Relaxed structures from a DFT study of interstitial H near the interface of amorphous HfO2 on amorphous InGaZnO4

They can include metastable forms and reference structures, such as a clean host or a free molecule. Learned potentials proposed many of the starting structures, and made any amorphous part.

A periodic cell (Ga20HHf40In20O160Zn20, charge -1), relaxed in r2SCAN:
261
Lattice="11 0 0 0 11 0 0 0 26.3517" pbc="T T T"
O 7.871 1.038 0.076
O 6.045 8.413 0.114
In 1.723 9.325 0.252
O 5.164 0.112 0.511
O 4.383 5.727 0.48
Ga 0.867 4.368 0.723
O 3.426 8.281 0.739
In 9.513 2.205 0.871
Zn 5.229 2.051 1.005
O 10.379 5.634 0.952
O 0.185 7.996 1.131
Zn 6.968 7.506 1.594
O 7.612 9.782 1.566
O 7.177 5.434 1.68
In 1.874 1.065 1.919
In 4.835 9.582 1.851
In 9.688 9.597 1.863
O 0.737 10.318 1.868
O 0.75 2.871 1.998
O 1.834 5.387 2.005
Zn 7.26 0.618 2.06
O 3.653 2.175 2.215
In 3.619 6.624 2.247
Ga 8.973 5.533 2.277
O 8.771 7.473 2.325
O 6.609 2.442 2.374
Ga 0.618 6.783 2.47
O 9.249 0.889 2.645
O 9.211 3.685 2.661
O 5.362 7.76 2.805
Zn 2.926 3.792 2.904
Zn 6.154 4.238 2.854
O 3.192 10.46 2.865
O 1.943 7.837 3.162
O 5.839 10.885 3.41
O 4.492 4.891 3.48
Ga 1.595 9.634 3.587
Zn 4.223 0.961 3.724
O 10.445 5.955 3.678
Zn 8.117 2.474 3.842
In 0.089 3.869 3.799
O 10.312 9.329 3.937
O 1.214 0.652 4.106
O 7.66 6.011 4.536
In 9.117 7.636 4.529
In 10.178 0.418 4.591
O 1.979 4.02 4.601
In 5.788 7.211 4.773
Ga 6.832 10.406 4.85
O 3.668 6.839 4.949
O 7.287 8.679 5.013
O 6.766 3.284 5.051
O 8.157 0.706 5.235
O 10.187 2.663 5.207
O 3.725 1.763 5.401
O 2.047 9.456 5.449
In 3.64 4.821 5.559
Ga 7.256 4.83 5.889
In 2.008 0.656 6.096
Zn 5.415 2.189 6.07
Ga 2.984 8.028 6.124
O 5.954 0.114 6.329
O 5.631 5.623 6.327
O 9.907 7.55 6.485
O 10.95 10.771 6.493
O 4.742 8.49 6.715
Zn 0.384 8.826 6.773
Ga 10.618 3.084 6.95
Ga 7.714 1.005 7.09
O 0.059 4.796 7.438
O 8.327 4.92 7.393
O 1.812 7.447 7.4
Ga 4.861 10.165 7.473
O 0.988 1.957 7.61
O 3.266 4.513 7.581
Ga 9.746 6.129 7.593
O 6.44 2.273 7.708
Zn 5.543 6.984 7.734
O 3.126 10.749 7.709
O 9.173 2.194 7.765
Zn 1.728 5.631 8.102
O 8.436 10.613 8.06
In 10.383 0.409 8.425
O 7.183 7.29 8.686
O 0.583 9.553 8.831
In 7.779 3.49 8.92
O 5.729 10.435 9.044
Zn 1.991 2.31 9.183
Ga 4.18 4.555 9.264
O 4.481 6.465 9.252
O 10.234 6.701 9.333
In 7.535 9.215 9.264
Ga 2.359 10.029 9.26
Zn 5.471 1.413 9.454
O 3.908 2.706 9.573
O 6.075 4.502 10
O 3.615 8.932 10.016
O 2.378 5.41 10.114
Ga 10.876 8.362 10.075
O 2.124 0.502 10.281
O 7.159 1.973 10.262
O 10.105 0.937 10.381
Ga 3.125 7.159 10.536
O 8.983 3.992 10.598
In 6.302 6.617 10.561
O 9.25 9.06 10.596
Ga 9.592 5.717 10.78
O 1.312 2.799 10.954
O 1.369 7.906 11.066
O 6.45 8.775 11.08
Ga 4.899 9.86 11.122
O 5.011 0.691 11.301
In 8.336 0.688 11.345
Zn 0.635 0.599 11.569
In 3.355 1.873 11.598
O 8.155 6.473 11.618
Zn 6.78 3.372 11.686
Ga 1.662 4.451 11.658
O 10.957 5.259 11.914
O 4.509 6.769 11.866
O 3.431 3.943 12.205
In 9.862 3.26 12.478
In 8.557 8.462 12.547
O 0.243 9.914 12.535
O 4.233 9.447 12.812
O 7.931 2.195 12.852
Ga 4.428 5.269 12.886
O 7.937 10.498 12.948
Ga 1.044 8.307 12.966
O 10.699 1.505 13.147
O 6.18 4.579 13.108
O 2.548 1 13.296
O 1.984 6.67 13.423
O 10.356 7.505 13.403
Zn 5.52 8.31 13.544
O 1.027 3.884 13.592
Zn 7.735 5.816 13.78
O 7.209 7.635 13.866
O 9.294 4.616 14.011
Zn 10.288 10.667 13.967
Hf 0.168 5.736 14.155
Zn 3.276 10.357 14.179
Hf 7.35 0.923 14.537
Hf 1.327 2.074 14.472
O 4.253 5.504 14.723
O 1.867 8.853 14.722
O 5.578 2.166 14.786
Hf 5.65 4.135 15.281
Hf 2.983 7.134 15.272
O 8.908 10.818 15.313
O 4.711 8.226 15.355
O 0.61 0.279 15.491
O 8.277 2.305 15.715
O 6.058 10.817 15.688
O 2.722 2.568 15.845
O 1.583 5.694 15.766
O 10.897 2.725 15.863
O 7.222 5.193 15.862
O 10.129 5.953 15.947
O 3.31 10.81 16.066
Hf 9.198 4.158 16.225
Hf 9.888 1.077 16.549
Hf 4.544 1.356 16.455
Hf 1.349 9.72 16.722
Hf 5.883 9.042 16.798
O 7.587 8.068 16.886
O 5.037 3.597 17.008
O 2.451 7.828 17.135
O 10.859 8.215 17.121
Hf 1.749 3.262 17.535
Hf 0.572 6.317 17.46
O 10.871 4.241 17.641
O 10.53 10.569 17.773
O 5.18 7.359 17.892
O 5.844 1.314 17.99
O 8.405 4.573 17.998
Hf 6.959 6.135 17.987
Hf 9.117 8.752 18.122
O 9.336 1.936 18.288
O 3.416 2.183 18.326
O 2.05 5.086 18.429
O 2.289 10.189 18.373
O 8.006 10.387 18.491
O 5.157 9.823 18.575
O 0.986 1.897 18.715
Hf 3.633 8.413 19.03
Hf 5.27 3.048 19.057
O 5.975 4.974 19.182
O 8.221 7.165 19.178
Hf 9.848 3.719 19.362
O 10.622 6.067 19.353
Hf 9.782 0.371 19.635
Hf 6.38 0.189 19.747
Hf 2.595 0.765 19.694
O 1.742 7.714 19.717
O 10.073 9.047 19.93
O 6.95 2.326 20.042
H 3.418 5.366 20.162
O 4.596 1.192 20.369
Hf 1.505 5.739 20.398
O 3.034 9.872 20.634
O 0.634 0.154 20.674
O 9.823 2.107 20.749
O 0.483 4.017 20.737
O 8.65 4.679 20.656
O 4.346 7.627 20.746
O 8.195 0.089 20.873
O 4.915 3.69 21.033
Hf 9.283 6.611 20.96
Hf 0.869 9.084 21.035
O 2.377 2.108 21.32
O 6.021 9.944 21.492
Hf 7.151 3.591 21.611
Hf 4.484 5.71 21.719
Hf 0.471 2.204 21.839
O 0.171 7.058 21.753
O 7.942 7.857 21.824
O 6.479 5.425 22.165
O 2.451 5.925 22.181
Hf 4.201 9.217 22.281
Hf 4.151 2.245 22.367
Hf 7.943 9.783 22.381
O 2.097 8.701 22.647
O 10.098 9.564 22.594
O 4.031 0.204 22.882
O 6.132 2.319 22.933
O 8.979 5.8 22.937
O 8.507 3.087 23.146
O 5.026 7.439 23.197
O 4.066 4.268 23.259
O 0.677 0.802 23.471
O 0.327 3.349 23.511
Hf 1.462 7.018 23.542
Hf 7.226 6.779 23.558
O 8.546 0.2 23.987
O 7.296 8.79 24.119
O 3.255 2.095 24.339
Hf 9.658 4.39 24.273
Hf 10.414 10.439 24.369
Hf 7.342 1.97 24.545
O 6.12 0.282 24.607
O 0.036 6.024 24.649
O 3.896 9.283 24.612
O 2.89 6.375 24.795
Hf 4.118 0.238 24.927
O 5.857 5.815 24.868
O 0.585 8.645 24.92
Hf 1.195 2.081 25.02
Hf 4.014 4.352 25.231
O 8.4 6.36 25.35
Hf 4.544 7.418 25.356
O 8.278 3.549 25.625
O 5.573 3.075 25.746
Hf 7.265 10.023 25.812
O 10.776 0.853 25.924
O 10.75 3.399 25.922
Hf 10.093 7.269 25.903
O 9.291 9.286 25.922
O 2.27 3.689 26.047
O 2.359 0.398 26.16
Zn 6.927 4.867 26.196

A periodic cell (Ga20HHf40In20O160Zn20, net moment 1 μB), relaxed in r2SCAN:
261
Lattice="11 0 0 0 11 0 0 0 26.3517" pbc="T T T"
O 7.891 1.059 0.043
O 6.063 8.391 0.1
In 1.728 9.308 0.251
O 4.372 5.707 0.429
O 5.186 0.076 0.452
Ga 0.851 4.337 0.716
O 3.448 8.265 0.664
In 9.551 2.149 0.923
O 10.35 5.58 0.86
Zn 5.24 2.021 1.004
O 0.221 7.946 1.118
O 7.625 9.794 1.524
Zn 6.978 7.499 1.605
O 7.178 5.428 1.697
In 4.845 9.57 1.83
O 0.74 10.292 1.84
In 1.877 1.04 1.928
In 9.693 9.563 1.874
O 0.723 2.828 1.965
O 1.835 5.362 1.976
Zn 7.277 0.605 2.085
O 3.655 2.151 2.187
Ga 8.993 5.515 2.238
In 3.649 6.59 2.224
O 6.638 2.425 2.337
O 8.794 7.468 2.286
Ga 0.667 6.774 2.487
O 9.27 0.834 2.647
O 9.223 3.66 2.646
O 5.363 7.753 2.787
O 3.197 10.445 2.827
Zn 2.962 3.773 2.901
Zn 6.213 4.202 2.941
O 2.003 7.832 3.125
O 4.511 4.885 3.447
O 5.842 10.864 3.394
O 10.459 5.935 3.63
Ga 1.61 9.614 3.591
Zn 4.225 0.937 3.72
In 0.103 3.843 3.796
Zn 8.163 2.452 3.874
O 10.355 9.287 3.928
O 1.224 0.616 4.095
O 7.672 5.997 4.514
In 9.131 7.607 4.526
In 10.195 0.371 4.616
O 1.995 4 4.576
In 5.789 7.201 4.769
Ga 6.833 10.39 4.845
O 6.763 3.292 5.005
O 3.668 6.805 4.953
O 7.304 8.665 4.975
O 8.166 0.694 5.221
O 10.19 2.634 5.199
O 3.732 1.74 5.389
O 2.069 9.431 5.443
In 3.664 4.785 5.558
Ga 7.276 4.822 5.881
In 2.022 0.629 6.101
Zn 5.42 2.179 6.068
Ga 2.998 8.001 6.13
O 5.972 0.094 6.331
O 5.65 5.608 6.32
O 9.927 7.53 6.479
O 10.968 10.748 6.516
O 4.766 8.464 6.703
Zn 0.395 8.809 6.794
Ga 10.632 3.063 6.947
Ga 7.739 0.984 7.086
O 0.084 4.777 7.42
O 8.35 4.899 7.382
O 1.834 7.446 7.427
Ga 4.881 10.134 7.471
O 0.996 1.931 7.622
O 3.284 4.481 7.587
Ga 9.771 6.108 7.588
O 6.462 2.256 7.696
Zn 5.563 6.962 7.732
O 3.148 10.726 7.712
O 9.192 2.173 7.771
Zn 1.752 5.609 8.083
O 8.463 10.601 8.071
In 10.397 0.409 8.47
O 7.211 7.259 8.69
In 7.795 3.48 8.912
O 0.595 9.543 8.868
O 5.746 10.391 9.054
Zn 2.031 2.263 9.173
Ga 4.204 4.517 9.261
O 4.514 6.433 9.261
O 10.277 6.676 9.336
In 7.578 9.181 9.26
Ga 2.385 9.989 9.252
Zn 5.506 1.376 9.421
O 3.938 2.652 9.562
O 6.088 4.465 10.024
O 3.644 8.887 9.997
O 2.413 5.368 10.119
Ga 10.917 8.326 10.1
O 2.174 0.45 10.305
O 7.169 1.968 10.266
O 10.069 0.944 10.455
In 6.334 6.576 10.545
Ga 3.159 7.124 10.535
O 9.047 3.96 10.56
O 9.284 9.021 10.626
Ga 9.648 5.681 10.77
O 1.327 2.718 10.967
O 1.409 7.867 11.112
O 6.5 8.748 11.107
Ga 4.928 9.822 11.089
O 5.112 0.645 11.326
In 8.241 0.583 11.327
Zn 0.647 0.589 11.554
In 3.423 1.795 11.569
Ga 1.717 4.374 11.624
O 8.188 6.396 11.625
Zn 6.728 3.296 11.695
O 0.015 5.191 11.904
O 4.543 6.721 11.891
O 3.496 3.874 12.157
In 9.856 3.163 12.38
In 8.559 8.412 12.549
O 0.327 9.945 12.585
O 4.218 9.377 12.763
O 7.922 2.125 12.877
Ga 4.463 5.194 12.879
Ga 1.069 8.312 12.987
O 6.184 4.486 13.149
O 8.132 10.482 13.06
O 10.79 1.552 13.245
O 2.7 0.975 13.334
O 10.395 7.457 13.337
Zn 5.491 8.181 13.44
O 2.005 6.656 13.526
O 1.199 3.896 13.597
Zn 7.763 5.75 13.645
O 7.196 7.579 13.842
Zn 10.228 10.696 13.912
O 9.397 4.559 13.959
Hf 0.219 5.683 14.07
Zn 3.301 10.269 14.153
Hf 1.472 2.088 14.424
Hf 7.458 0.967 14.62
O 4.273 5.501 14.713
O 1.858 8.818 14.772
O 5.725 2.251 15.075
Hf 2.995 7.08 15.316
O 4.683 8.19 15.304
Hf 5.689 4.227 15.379
O 8.987 10.876 15.418
O 0.699 0.291 15.502
O 7.363 5.2 15.647
O 8.515 2.377 15.693
O 6.112 10.822 15.71
O 2.986 2.679 15.752
O 10.272 6.019 15.87
O 0.264 2.757 16.007
O 1.751 5.487 15.979
O 3.386 10.722 16.051
Hf 9.185 4.301 16.16
Hf 10.05 1.16 16.544
Hf 4.536 1.274 16.498
Hf 5.804 9.049 16.74
Hf 1.309 9.737 16.708
O 7.482 8.064 16.929
O 10.771 8.279 17.136
O 2.367 7.84 17.158
Hf 1.87 3.567 17.285
O 5.39 4.298 17.325
Hf 0.583 6.439 17.472
O 10.893 4.369 17.64
O 10.534 10.658 17.834
O 8.305 4.635 17.935
O 5.053 7.398 17.893
O 5.844 1.468 18.033
Hf 6.712 6.12 18.142
Hf 9.012 8.761 18.137
O 3.453 2.302 18.187
O 9.389 1.993 18.284
O 2.26 10.326 18.332
O 5.112 9.909 18.521
O 2.131 5.197 18.59
O 7.971 10.435 18.552
O 1.103 2.264 18.835
Hf 3.541 8.498 19.017
Hf 5.207 3.221 19.137
O 8.101 7.193 19.19
Hf 9.792 3.805 19.268
O 10.576 6.147 19.316
Hf 9.654 0.432 19.641
H 1.115 2.939 19.564
Hf 6.319 0.246 19.737
Hf 2.633 0.819 19.716
O 5.824 5.298 19.691
O 1.641 7.81 19.698
O 9.954 8.965 19.966
O 6.84 2.514 20.146
O 4.557 1.276 20.358
Hf 1.377 5.811 20.394
O 8.619 4.788 20.523
O 0.513 0.187 20.585
O 4.249 7.586 20.647
O 3.026 9.939 20.605
O 0.467 4.011 20.665
O 9.689 2.226 20.757
O 4.155 3.821 20.783
O 8.098 0.184 20.926
Hf 9.238 6.693 20.917
Hf 0.751 9.146 21.059
O 2.256 1.989 21.392
O 5.98 9.923 21.431
Hf 4.665 5.714 21.593
Hf 7.539 3.534 21.738
O 0.142 7.026 21.754
Hf 0.357 2.212 21.915
O 7.898 7.831 21.857
O 2.539 5.942 21.998
Hf 4.119 2.345 22.338
O 6.508 5.197 22.273
Hf 4.182 9.222 22.264
Hf 7.889 9.782 22.397
O 2.072 8.699 22.587
O 10.082 9.556 22.555
O 4.029 0.226 22.834
O 8.946 5.628 22.845
O 6.155 2.423 22.861
O 5.085 7.379 23.076
O 4.142 4.29 23.21
O 8.718 2.883 23.256
O 0.604 0.802 23.45
O 0.405 3.399 23.516
Hf 1.521 6.98 23.474
Hf 7.238 6.719 23.562
O 8.514 0.106 24.001
O 7.24 8.764 24.106
O 3.252 2.119 24.291
Hf 9.671 4.427 24.358
Hf 10.387 10.404 24.391
O 3.965 9.262 24.497
O 6.117 0.311 24.556
Hf 7.305 1.999 24.585
O 0.084 6.02 24.596
O 2.944 6.345 24.7
Hf 4.118 0.238 24.872
O 5.883 5.834 24.88
O 0.611 8.619 24.884
Hf 1.195 2.051 25.015
Hf 3.987 4.348 25.186
O 8.481 6.351 25.24
Hf 4.58 7.416 25.328
O 8.202 3.63 25.588
O 5.549 3.056 25.721
Hf 7.259 10.026 25.791
O 10.789 0.786 25.911
O 10.721 3.323 25.912
Hf 10.144 7.266 25.878
O 9.292 9.242 25.897
O 2.238 3.69 26
O 2.374 0.384 26.102
Zn 6.819 4.826 26.264

A periodic cell (Ga20HHf40In20O160Zn20, charge -1), relaxed in r2SCAN:
261
Lattice="11 0 0 0 11 0 0 0 26.3517" pbc="T T T"
O 7.881 1.046 0.083
O 6.055 8.424 0.096
In 1.725 9.336 0.235
O 4.372 5.721 0.439
O 5.15 0.133 0.521
Ga 0.889 4.37 0.708
O 3.429 8.283 0.709
In 9.528 2.202 0.877
O 10.4 5.637 0.925
Zn 5.219 2.08 0.992
O 0.199 7.995 1.118
Zn 6.973 7.504 1.574
O 7.625 9.783 1.557
O 7.182 5.438 1.66
In 4.838 9.582 1.841
In 1.88 1.063 1.928
In 9.696 9.58 1.858
O 0.741 10.316 1.863
O 0.76 2.871 1.988
O 1.844 5.382 2
Zn 7.255 0.62 2.054
O 3.655 2.178 2.22
Ga 8.986 5.532 2.235
In 3.629 6.617 2.202
O 8.772 7.467 2.322
O 6.605 2.449 2.367
Ga 0.629 6.782 2.462
O 9.218 3.688 2.642
O 9.241 0.903 2.66
Zn 6.167 4.247 2.85
O 5.36 7.755 2.788
Zn 2.939 3.801 2.904
O 3.197 10.459 2.863
O 1.96 7.835 3.146
O 5.845 10.88 3.406
O 4.505 4.903 3.479
Ga 1.604 9.626 3.582
Zn 4.232 0.96 3.723
O 10.452 5.951 3.66
Zn 8.124 2.471 3.832
In 0.091 3.865 3.791
O 10.308 9.315 3.933
O 1.21 0.642 4.108
O 7.647 5.99 4.536
In 9.107 7.617 4.52
In 10.174 0.402 4.594
O 1.982 4.011 4.597
In 5.773 7.182 4.757
Ga 6.827 10.386 4.85
O 3.658 6.828 4.964
O 7.27 8.655 5.006
O 6.777 3.254 5.063
O 8.157 0.677 5.245
O 10.179 2.661 5.2
O 3.724 1.747 5.407
O 2.04 9.445 5.448
In 3.633 4.812 5.567
Ga 7.249 4.81 5.894
In 2.002 0.64 6.099
Zn 5.417 2.168 6.074
Ga 2.975 8.02 6.135
O 5.949 0.093 6.331
O 5.622 5.6 6.33
O 9.893 7.534 6.481
O 10.94 10.763 6.502
O 4.732 8.474 6.729
Zn 0.366 8.818 6.771
Ga 10.605 3.075 6.947
Ga 7.713 0.985 7.091
O 0.05 4.786 7.436
O 8.315 4.902 7.402
O 1.796 7.445 7.409
Ga 4.852 10.149 7.478
O 0.974 1.946 7.609
O 3.253 4.506 7.592
Ga 9.733 6.114 7.592
O 6.436 2.246 7.723
Zn 5.53 6.963 7.737
O 3.115 10.73 7.716
O 9.166 2.18 7.769
Zn 1.717 5.626 8.107
O 8.431 10.601 8.076
In 10.373 0.405 8.444
O 7.17 7.269 8.694
O 0.562 9.547 8.836
In 7.766 3.47 8.935
O 5.721 10.415 9.051
Zn 1.985 2.297 9.173
Ga 4.168 4.538 9.277
O 4.478 6.448 9.266
O 10.22 6.688 9.332
In 7.527 9.194 9.265
Ga 2.346 10.001 9.264
Zn 5.471 1.392 9.453
O 3.902 2.679 9.559
O 6.062 4.477 10.018
O 3.608 8.909 10.02
O 2.37 5.395 10.121
Ga 10.857 8.349 10.073
O 2.107 0.478 10.28
O 7.142 1.964 10.296
O 10.063 0.935 10.409
O 8.994 3.97 10.586
In 6.293 6.593 10.568
Ga 3.121 7.139 10.556
O 9.233 9.043 10.607
Ga 9.59 5.698 10.78
O 1.309 2.775 10.952
O 1.356 7.906 11.058
O 6.451 8.764 11.092
Ga 4.89 9.837 11.123
O 5.014 0.666 11.311
In 8.288 0.649 11.373
Zn 0.614 0.596 11.565
In 3.349 1.844 11.574
O 8.145 6.438 11.621
Zn 6.727 3.335 11.727
Ga 1.667 4.426 11.664
O 10.957 5.23 11.906
O 4.51 6.733 11.889
O 3.452 3.914 12.17
In 9.841 3.228 12.452
O 0.233 9.925 12.544
In 8.533 8.439 12.557
O 4.215 9.408 12.805
O 7.899 2.158 12.895
Ga 4.432 5.22 12.912
Ga 1.021 8.305 12.951
O 7.985 10.485 13.013
O 10.73 1.528 13.181
O 6.154 4.523 13.165
O 2.59 0.982 13.3
O 1.971 6.671 13.402
O 10.341 7.491 13.375
Zn 5.488 8.245 13.527
O 1.095 3.892 13.583
Zn 7.714 5.766 13.76
O 7.186 7.6 13.86
O 9.329 4.58 13.99
Zn 10.269 10.685 13.97
Hf 0.153 5.724 14.132
Zn 3.242 10.312 14.161
Hf 1.389 2.092 14.45
Hf 7.378 0.948 14.621
O 4.21 5.503 14.737
O 1.823 8.844 14.708
O 5.617 2.25 15.078
Hf 2.938 7.134 15.259
O 4.694 8.188 15.356
O 8.93 10.851 15.367
O 0.636 0.284 15.49
Hf 5.602 4.221 15.462
O 8.384 2.322 15.727
O 7.287 5.174 15.737
O 1.543 5.704 15.748
O 6.055 10.808 15.722
O 2.845 2.601 15.812
O 0.057 2.747 15.918
O 10.101 5.979 15.92
O 3.288 10.725 16.059
Hf 9.141 4.219 16.231
Hf 4.492 1.24 16.532
Hf 9.961 1.121 16.57
Hf 1.303 9.707 16.72
Hf 5.859 9.006 16.79
O 7.533 8.002 16.936
O 2.415 7.86 17.12
O 10.8 8.229 17.13
Hf 1.708 3.287 17.447
O 5.309 4.256 17.384
Hf 0.518 6.336 17.452
O 10.807 4.274 17.636
O 10.493 10.576 17.788
O 5.797 1.505 18.029
O 8.296 4.572 18.016
O 5.135 7.383 17.965
Hf 9.05 8.735 18.138
O 3.412 2.229 18.242
Hf 6.805 6.066 18.181
O 9.332 1.939 18.304
O 2.04 5.124 18.29
O 2.222 10.222 18.376
O 5.093 9.944 18.477
O 7.941 10.38 18.511
O 0.988 1.934 18.681
Hf 3.592 8.479 19.018
Hf 5.107 3.236 19.226
O 8.204 7.137 19.205
Hf 9.847 3.738 19.366
O 10.675 6.044 19.376
Hf 9.764 0.377 19.643
Hf 6.375 0.302 19.699
Hf 2.549 0.817 19.678
O 1.773 7.673 19.714
O 5.997 5.172 19.754
O 10.042 9.006 19.939
O 6.891 2.421 20.05
O 3.523 4.54 20.228
Hf 1.666 5.579 20.304
O 4.548 1.365 20.382
O 0.616 0.148 20.64
O 3.068 9.913 20.596
O 9.81 2.126 20.749
O 0.499 3.998 20.731
O 8.7 4.709 20.669
O 4.353 7.615 20.689
O 8.165 0.155 20.867
Hf 9.336 6.647 20.965
Hf 0.878 9.054 20.995
H 5.272 3.539 21.232
O 2.346 2.049 21.371
O 6.002 9.992 21.425
Hf 4.62 5.683 21.545
Hf 7.278 3.581 21.653
O 0.182 7.118 21.785
O 7.933 7.855 21.82
Hf 0.449 2.21 21.87
O 2.566 6.04 22.058
O 6.497 5.316 22.316
Hf 4.226 9.219 22.26
Hf 4.172 2.222 22.368
Hf 7.931 9.792 22.355
O 2.118 8.744 22.612
O 10.064 9.604 22.57
O 4.058 0.213 22.883
O 6.169 2.301 22.934
O 9.011 5.798 22.928
O 4.102 4.229 23.117
O 8.6 3.041 23.169
O 5.108 7.492 23.166
O 0.681 0.807 23.476
O 0.371 3.373 23.521
Hf 1.513 7.02 23.454
Hf 7.252 6.785 23.567
O 8.544 0.206 23.991
O 7.333 8.814 24.109
O 3.289 2.112 24.337
Hf 9.686 4.415 24.292
Hf 10.415 10.439 24.354
Hf 7.372 1.965 24.549
O 6.128 0.285 24.622
O 0.099 6.028 24.625
O 3.897 9.288 24.593
O 2.951 6.333 24.704
Hf 4.131 0.236 24.936
O 5.87 5.837 24.869
O 0.609 8.656 24.886
Hf 1.206 2.08 25.026
Hf 4.004 4.365 25.125
O 8.445 6.373 25.331
Hf 4.558 7.422 25.327
O 8.282 3.57 25.617
O 5.57 3.112 25.736
Hf 7.292 10.024 25.803
O 10.78 0.852 25.919
O 10.761 3.392 25.924
Hf 10.142 7.275 25.865
O 9.317 9.289 25.915
O 2.282 3.711 26.008
O 2.366 0.413 26.155
Zn 6.875 4.825 26.198
